Relaxed structures: Fm-3m CdF2(110) on Ia-3 Lu2O3(110)

4 cells of CdF2(110) on 1 of Lu2O3(110), with [1-11] along [1-1-1]; the film is strained by −4.8% and −4.8% in the plane and +5.9% along its normal. The learned potential PET-MAD placed the film on the substrate, for up to three pairs of terminations. DFT then relaxed up to 6 Å on each side of the interface, with the rest of the substrate held and the rest of the film rigid, and the same atoms of each slab alone.

The interface (40 Cd, 80 F, 40 Lu and 60 O atoms), relaxed in r2SCAN+rVV10:
220
Lattice="8.8676 0 0 -2.9559 8.3605 0 0 0 50.4" pbc="T T F"
O 4.967 0.748 6.854
Lu 1.667 4.94 6.927
O 3.803 4.956 6.932
O 5.231 7.742 6.855
O -0.438 5.33 7.022
Lu 4.214 2.812 7.119
Lu -1.708 7.018 7.14
O 1.951 2.932 7.196
O 6.278 3.157 7.247
Lu 7.052 1.133 7.3
Lu 4.241 6.384 8.433
O -0.742 8.266 8.464
O 1.949 6.173 8.594
O -0.464 2.188 8.749
Lu -1.437 4.136 8.684
Lu 1.444 8.334 8.768
O 6.373 6.112 8.862
O 6.568 0.085 9.125
Lu 1.635 1.945 9.066
O 3.904 2.103 9.109
O 3.954 5.439 10.447
Lu -1.287 7.152 10.427
O 6.369 3.146 10.475
Lu 7.564 1.327 10.638
O -0.446 5.077 10.568
O 1.973 3.367 10.728
Lu 1.678 5.506 10.66
O 0.82 0.745 10.824
O 0.807 7.6 10.811
Lu 4.249 3.291 10.875
O 3.788 8.356 12.149
Lu 7.194 4.319 12.229
O -2.252 6.504 12.234
O 3.659 1.77 12.384
Lu 1.478 2.09 12.469
Lu 4.434 6.27 12.469
O -0.704 2.41 12.554
O 2.252 6.037 12.704
Lu 1.674 8.222 12.709
O 5.079 4.185 12.789
Lu 7.586 0.906 14.039
O 2.123 3.41 14.115
O -0.832 4.946 14.123
O 0.971 0.819 14.2
Lu 4.238 2.858 14.279
Lu -1.674 7.038 14.279
O 5.463 1.048 14.443
O 4.941 7.134 14.435
O 0.449 7.459 14.358
Lu 1.282 5.364 14.519
Lu 1.282 2.229 15.849
O 5.208 4.094 15.769
O 7.896 2.046 15.854
O 2.507 6.411 16.004
Lu 4.434 0 16.089
Lu -1.478 4.18 16.089
O 3.405 1.95 16.174
Lu 4.63 6.132 16.329
O -1.985 6.315 16.324
O 0.703 4.267 16.409
O 0.971 1.226 17.743
Lu 4.63 2.997 17.659
O 0.449 7.312 17.735
O 5.463 0.901 17.82
Lu 7.586 1.322 17.899
Lu 1.674 5.503 17.899
O 4.941 7.541 17.978
O 6.744 3.414 18.055
O 3.788 4.951 18.063
Lu -1.674 7.454 18.139
O 0.837 4.186 19.391
Lu 4.224 0.142 19.477
O 3.649 2.324 19.462
O 6.625 5.944 19.628
Lu 1.473 2.093 19.694
Lu 4.44 6.266 19.715
O 2.259 6.602 19.79
O 8.165 1.859 19.928
Lu -1.266 4.035 19.928
O 2.111 0.003 20.034
Lu 1.694 5.119 21.293
O 5.011 0.77 21.392
O 3.91 5.017 21.448
O 5.092 7.57 21.361
Lu 4.219 2.874 21.503
Lu -1.671 7.018 21.536
O 1.962 2.966 21.65
O 6.361 3.259 21.587
Lu 7.163 1.156 21.735
O -0.432 5.2 21.684
O -0.753 8.285 23.041
O 1.977 6.257 23.129
Lu 4.248 6.444 23.128
O -0.455 2.198 23.232
Lu -1.451 4.136 23.231
O 6.314 5.944 23.299
Lu 4.443 0.052 23.429
O 6.57 0.073 23.485
Lu 1.657 1.918 23.475
O 3.842 2.173 23.495
F 3.895 5.148 24.889
Cd -1.58 7.115 24.921
F -0.484 4.975 25.028
Cd 7.483 1.136 25.148
F 6.528 3.323 25.079
F 1.93 3.247 25.183
Cd 1.657 5.462 25.17
F 5.059 7.292 25.344
F 0.607 7.477 25.341
F 0.965 0.951 25.377
Cd 4.342 3.058 25.397
F 5.185 0.95 25.48
F 8.075 2.131 27.102
F 2.338 6.244 27.145
F -2.024 6.322 27.083
Cd -1.426 4.231 27.229
Cd 1.437 2.113 27.334
F 3.664 2.218 27.329
F 5.183 4.231 27.262
F 0.796 4.265 27.349
Cd 4.57 6.367 27.309
Cd 4.455 0.012 27.367
F 6.704 0.069 27.445
F 2.262 0.066 27.516
F 5.129 1.088 29.337
Cd 7.38 1.071 29.322
F 0.708 1.158 29.32
F 2.234 3.128 29.34
Cd 4.471 3.212 29.304
F 6.719 3.201 29.252
F -0.764 5.247 29.297
Cd 1.504 5.225 29.293
F 3.738 5.322 29.286
F 0.871 7.325 29.325
F 5.255 7.288 29.307
Cd -1.407 7.373 29.318
F 2.23 0.013 31.314
Cd 4.465 0.039 31.314
F 6.701 0.068 31.313
F -0.726 2.104 31.314
Cd 1.509 2.13 31.314
F 3.745 2.158 31.313
Cd -1.447 4.22 31.314
F 0.789 4.248 31.313
F 5.186 4.194 31.314
F -2.167 6.339 31.313
F 2.23 6.284 31.314
Cd 4.465 6.31 31.314
F 0.789 1.113 33.326
F 5.186 1.059 33.327
Cd 7.421 1.085 33.327
F 2.23 3.149 33.327
Cd 4.465 3.175 33.327
F 6.701 3.203 33.326
F -0.726 5.239 33.327
Cd 1.509 5.265 33.327
F 3.745 5.294 33.326
F 5.186 7.329 33.327
Cd -1.447 7.355 33.327
F 0.789 7.384 33.326
F 2.23 0.013 35.341
Cd 4.465 0.039 35.34
F 6.701 0.068 35.34
F -0.726 2.104 35.341
Cd 1.509 2.13 35.34
F 3.745 2.158 35.34
Cd -1.447 4.22 35.34
F 0.789 4.248 35.34
F 5.186 4.194 35.341
F -2.167 6.339 35.34
F 2.23 6.284 35.341
Cd 4.465 6.31 35.34
F 0.789 1.113 37.353
F 5.186 1.059 37.354
Cd 7.421 1.085 37.353
F 2.23 3.149 37.354
Cd 4.465 3.175 37.353
F 6.701 3.203 37.353
F -0.726 5.239 37.354
Cd 1.509 5.265 37.353
F 3.745 5.294 37.353
F 5.186 7.329 37.354
Cd -1.447 7.355 37.353
F 0.789 7.384 37.353
Cd 4.464 0.04 39.336
Cd 1.508 2.13 39.336
Cd -1.448 4.22 39.336
Cd 4.464 6.31 39.336
F 2.225 0.009 39.364
F 6.702 0.071 39.366
F -0.731 2.099 39.364
F 3.746 2.161 39.366
F 5.181 4.19 39.364
F 0.791 4.251 39.366
F -2.165 6.341 39.366
F 2.225 6.28 39.364
F 0.783 1.105 41.33
F 5.189 1.065 41.33
F 2.233 3.155 41.33
F 6.695 3.195 41.33
F -0.723 5.245 41.33
F 3.739 5.285 41.33
F 5.189 7.335 41.33
F 0.783 7.375 41.33
Cd 7.42 1.085 41.448
Cd 4.464 3.175 41.448
Cd 1.508 5.265 41.448
Cd -1.448 7.355 41.448
Cd 4.464 0.038 43.239
Cd 1.508 2.129 43.239
Cd -1.447 4.219 43.239
Cd 4.464 6.309 43.239
F 2.251 0.041 43.421
F 6.678 0.036 43.42
F -0.705 2.131 43.421
F 3.722 2.126 43.42
F 0.766 4.216 43.42
F 5.207 4.221 43.421
F -2.19 6.306 43.42
F 2.251 6.311 43.421

The strained slab of Fm-3m CdF2(110) alone (40 Cd and 80 F atoms), relaxed in r2SCAN+rVV10:
120
Lattice="8.8676 0 0 -2.9559 8.3605 0 0 0 32" pbc="T T F"
F 0.769 1.077 6.917
F 5.209 1.085 6.917
F 2.253 3.175 6.917
F 6.681 3.167 6.917
F -0.703 5.266 6.917
F 3.725 5.257 6.917
F 0.769 7.347 6.917
F 5.209 7.356 6.917
Cd 7.423 1.081 7.096
Cd 4.467 3.171 7.097
Cd 1.511 5.261 7.096
Cd -1.445 7.351 7.096
Cd 4.467 0.036 8.898
Cd 1.511 2.126 8.898
Cd -1.445 4.216 8.898
Cd 4.467 6.306 8.898
F 2.235 0.014 8.999
F 6.699 0.058 8.998
F -0.721 2.104 8.999
F 3.743 2.148 8.998
F 0.788 4.238 8.998
F 5.191 4.195 8.999
F -2.168 6.328 8.998
F 2.235 6.285 8.999
F 5.182 1.049 10.966
F 0.795 1.113 10.966
Cd 7.422 1.081 11.002
F 2.226 3.139 10.966
Cd 4.467 3.171 11.002
F 6.706 3.204 10.966
F -0.73 5.229 10.966
Cd 1.511 5.261 11.002
F 3.751 5.294 10.966
F 5.182 7.319 10.966
Cd -1.445 7.352 11.002
F 0.795 7.384 10.966
F 2.232 0.01 12.981
Cd 4.467 0.035 12.981
F 6.703 0.064 12.98
F -0.724 2.1 12.981
Cd 1.511 2.126 12.981
F 3.747 2.154 12.98
Cd -1.445 4.216 12.981
F 0.791 4.245 12.98
F 5.188 4.19 12.981
F -2.165 6.335 12.98
F 2.232 6.28 12.981
Cd 4.467 6.306 12.981
F 0.791 1.109 14.993
F 5.188 1.055 14.994
Cd 7.423 1.081 14.994
F 2.232 3.145 14.994
Cd 4.467 3.171 14.994
F 6.703 3.2 14.993
F -0.724 5.235 14.994
Cd 1.511 5.261 14.994
F 3.747 5.29 14.993
F 5.188 7.325 14.994
Cd -1.445 7.351 14.994
F 0.791 7.38 14.993
F 2.232 0.01 17.008
Cd 4.467 0.035 17.007
F 6.703 0.064 17.007
F -0.724 2.1 17.008
Cd 1.511 2.126 17.007
F 3.747 2.154 17.007
Cd -1.445 4.216 17.007
F 0.791 4.245 17.007
F 5.188 4.19 17.008
F -2.165 6.335 17.007
F 2.232 6.28 17.008
Cd 4.467 6.306 17.007
F 0.791 1.109 19.02
F 5.188 1.055 19.021
Cd 7.423 1.081 19.02
F 2.232 3.145 19.021
Cd 4.467 3.171 19.02
F 6.703 3.2 19.02
F -0.724 5.235 19.021
Cd 1.511 5.261 19.02
F 3.747 5.29 19.02
F 5.188 7.325 19.021
Cd -1.445 7.351 19.02
F 0.791 7.38 19.02
F 2.227 0.005 21.031
Cd 4.466 0.036 21.003
F 6.704 0.067 21.033
F -0.729 2.096 21.031
Cd 1.51 2.126 21.003
F 3.748 2.157 21.033
Cd -1.446 4.216 21.003
F 0.793 4.247 21.033
F 5.183 4.186 21.031
F -2.163 6.338 21.033
F 2.227 6.276 21.031
Cd 4.466 6.306 21.003
F 0.785 1.101 22.997
F 5.191 1.061 22.997
F 2.235 3.151 22.997
F 6.697 3.191 22.997
F -0.721 5.241 22.997
F 3.741 5.282 22.997
F 5.191 7.331 22.997
F 0.785 7.372 22.997
Cd 7.422 1.081 23.115
Cd 4.466 3.171 23.115
Cd 1.51 5.261 23.115
Cd -1.446 7.351 23.115
Cd 4.466 0.035 24.906
Cd 1.51 2.125 24.906
Cd -1.445 4.215 24.906
Cd 4.466 6.305 24.906
F 2.253 0.037 25.088
F 6.679 0.032 25.087
F -0.703 2.127 25.088
F 3.724 2.122 25.087
F 0.768 4.212 25.087
F 5.209 4.218 25.088
F -2.188 6.302 25.087
F 2.253 6.308 25.088

The interface (40 Cd, 80 F, 40 Lu and 60 O atoms), relaxed in r2SCAN+rVV10:
220
Lattice="8.8676 0 0 -2.9559 8.3605 0 0 0 50.4" pbc="T T F"
O 0.826 4.126 6.784
O 3.718 2.289 6.867
Lu 4.181 0.213 7.014
O 6.438 5.718 7.006
O 2.374 6.754 7.025
Lu 1.488 2.146 7.188
Lu 4.46 6.322 7.225
O 2.187 0.006 7.407
O 8.203 1.874 7.375
Lu -1.201 4.028 7.366
Lu 1.667 5.172 8.456
O 5.08 7.588 8.737
O 5.077 0.771 8.795
O 3.911 5.049 8.767
Lu -1.661 7.018 8.785
Lu 4.254 2.891 8.87
O 6.369 3.281 9.033
O -0.438 5.22 9.022
Lu 7.225 1.225 9.13
O 1.996 2.998 9.066
O -0.718 8.261 10.386
O 1.968 6.208 10.464
Lu 4.228 6.411 10.513
O -0.435 2.232 10.658
Lu -1.466 4.191 10.729
Lu 1.472 8.357 10.744
O 6.359 6.129 10.805
Lu 1.685 1.959 10.957
O 3.935 2.155 10.964
O 6.63 0.071 11.07
Lu -1.282 7.177 12.316
O 6.361 3.132 12.392
O 3.927 5.407 12.4
O -0.449 5.082 12.477
Lu 7.586 1.322 12.555
O 1.985 3.361 12.634
Lu 1.674 5.503 12.555
O 0.832 0.77 12.72
O 0.832 7.595 12.711
Lu 4.238 3.274 12.796
O 3.788 8.356 14.046
Lu 7.194 4.319 14.126
O -2.252 6.504 14.131
O 3.659 1.77 14.281
Lu 1.478 2.09 14.366
Lu 4.434 6.27 14.366
O -0.704 2.41 14.451
O 2.252 6.037 14.601
Lu 1.674 8.222 14.606
O 5.079 4.185 14.685
Lu 7.586 0.906 15.936
O 2.123 3.41 16.012
O -0.832 4.946 16.02
O 0.971 0.819 16.097
Lu 4.238 2.858 16.176
Lu -1.674 7.038 16.176
O 5.463 1.048 16.34
O 4.941 7.134 16.332
O 0.449 7.459 16.255
Lu 1.282 5.364 16.416
Lu 1.282 2.229 17.746
O 5.208 4.094 17.666
O 7.896 2.046 17.751
O 2.507 6.411 17.901
Lu 4.434 0 17.986
Lu -1.478 4.18 17.986
O 3.405 1.95 18.071
Lu 4.63 6.132 18.226
O -1.985 6.315 18.221
O 0.703 4.267 18.306
O 0.975 1.213 19.621
Lu 4.638 2.995 19.558
O 0.444 7.319 19.635
O 5.465 0.897 19.723
Lu 7.59 1.317 19.78
Lu 1.673 5.508 19.804
O 6.755 3.412 19.944
O 4.933 7.541 19.867
O 3.782 4.95 19.95
Lu -1.689 7.451 20.019
O 0.853 4.165 21.304
Lu 4.234 0.13 21.377
O 3.696 2.32 21.381
O 6.589 5.962 21.509
Lu 1.505 2.09 21.578
Lu 4.391 6.259 21.619
O 2.219 6.584 21.706
O 8.188 1.813 21.824
Lu -1.279 4.048 21.833
O 2.124 0.006 21.923
Lu 1.632 5.014 23.215
O 3.841 4.951 23.22
O 5.04 0.758 23.31
Lu -1.682 7.067 23.336
O 5.099 7.555 23.276
Lu 4.264 2.898 23.427
O 6.412 3.178 23.378
Lu 7.124 1.111 23.543
O 2.005 2.884 23.509
O -0.48 5.344 23.479
F -0.791 8.35 24.902
F 2.058 6.279 24.966
Cd 4.349 6.211 25.061
F -0.687 1.95 25.201
Cd -1.472 4.199 25.211
Cd 1.448 8.356 25.328
F 3.803 2.129 25.444
F 6.602 6.384 25.388
F 6.657 0.02 25.497
Cd 1.534 2.136 25.476
F 0.778 4.229 25.546
F 5.145 4.169 25.507
F 0.686 7.356 27.213
F 0.79 1.042 27.299
F 6.758 3.103 27.317
F 3.6 5.352 27.257
F 5.114 1.025 27.433
Cd 7.379 1.004 27.422
Cd 4.483 3.206 27.407
F -0.823 5.201 27.405
Cd 1.422 5.226 27.405
Cd -1.541 7.27 27.394
F 5.138 7.282 27.448
F 2.25 3.089 27.472
F 5.141 4.17 29.348
F -0.768 8.317 29.348
Cd 4.412 0.017 29.372
F 6.647 0.034 29.422
F 8.124 2.039 29.38
Cd 1.486 2.083 29.396
F 3.723 2.135 29.431
F 0.747 4.206 29.398
Cd 7.383 4.165 29.369
F -2.216 6.288 29.428
F 2.144 6.261 29.361
Cd 4.396 6.275 29.356
F 5.139 1.017 31.389
Cd 7.374 1.043 31.389
F 0.742 1.072 31.388
F 2.183 3.107 31.389
Cd 4.418 3.133 31.389
F 6.654 3.162 31.388
F -0.773 5.198 31.389
Cd 1.462 5.223 31.389
F 3.698 5.252 31.388
Cd -1.494 7.314 31.389
F 0.742 7.343 31.388
F 5.139 7.288 31.389
F 6.654 0.027 33.401
Cd 1.462 2.088 33.402
F 3.698 2.117 33.401
F 8.095 2.062 33.403
F 0.742 4.207 33.401
F 5.139 4.153 33.403
Cd 7.374 4.178 33.402
F 2.183 6.243 33.403
F -2.214 6.297 33.401
Cd 4.418 6.269 33.402
F -0.773 8.333 33.403
Cd 1.462 8.359 33.402
F 5.139 1.017 35.416
Cd 7.374 1.043 35.415
F 0.742 1.072 35.415
F 2.183 3.107 35.416
Cd 4.418 3.133 35.415
F 6.654 3.162 35.415
F -0.773 5.198 35.416
Cd 1.462 5.223 35.415
F 3.698 5.252 35.415
Cd -1.494 7.314 35.415
F 0.742 7.343 35.415
F 5.139 7.288 35.416
F 6.654 0.027 37.428
Cd 1.462 2.088 37.428
F 3.698 2.117 37.428
F 8.095 2.062 37.429
F 0.742 4.207 37.428
F 5.139 4.153 37.429
Cd 7.374 4.178 37.428
F 2.183 6.243 37.429
F -2.214 6.297 37.428
Cd 4.418 6.269 37.428
F -0.773 8.333 37.429
Cd 1.462 8.359 37.428
F 5.134 1.013 39.439
Cd 7.373 1.044 39.411
F 0.743 1.075 39.441
F 2.178 3.103 39.439
Cd 4.417 3.134 39.411
F 6.655 3.165 39.441
F -0.778 5.194 39.439
Cd 1.461 5.224 39.411
F 3.699 5.255 39.441
Cd -1.495 7.314 39.411
F 0.743 7.345 39.441
F 5.134 7.284 39.439
F 6.648 0.019 41.405
F 3.692 2.109 41.405
F 8.097 2.069 41.405
F 0.736 4.199 41.405
F 5.141 4.159 41.405
F 2.186 6.249 41.405
F -2.22 6.289 41.405
F -0.77 8.339 41.405
Cd 1.461 2.089 41.523
Cd 7.373 4.179 41.523
Cd 4.417 6.269 41.523
Cd 1.461 8.359 41.523
Cd 7.373 1.042 43.314
Cd 4.417 3.132 43.314
Cd 1.461 5.223 43.314
Cd -1.495 7.313 43.314
F 0.719 1.04 43.495
F 5.16 1.045 43.496
F 2.204 3.135 43.496
F 6.63 3.13 43.495
F -0.752 5.225 43.496
F 3.674 5.22 43.495
F 0.719 7.31 43.495
F 5.16 7.315 43.496
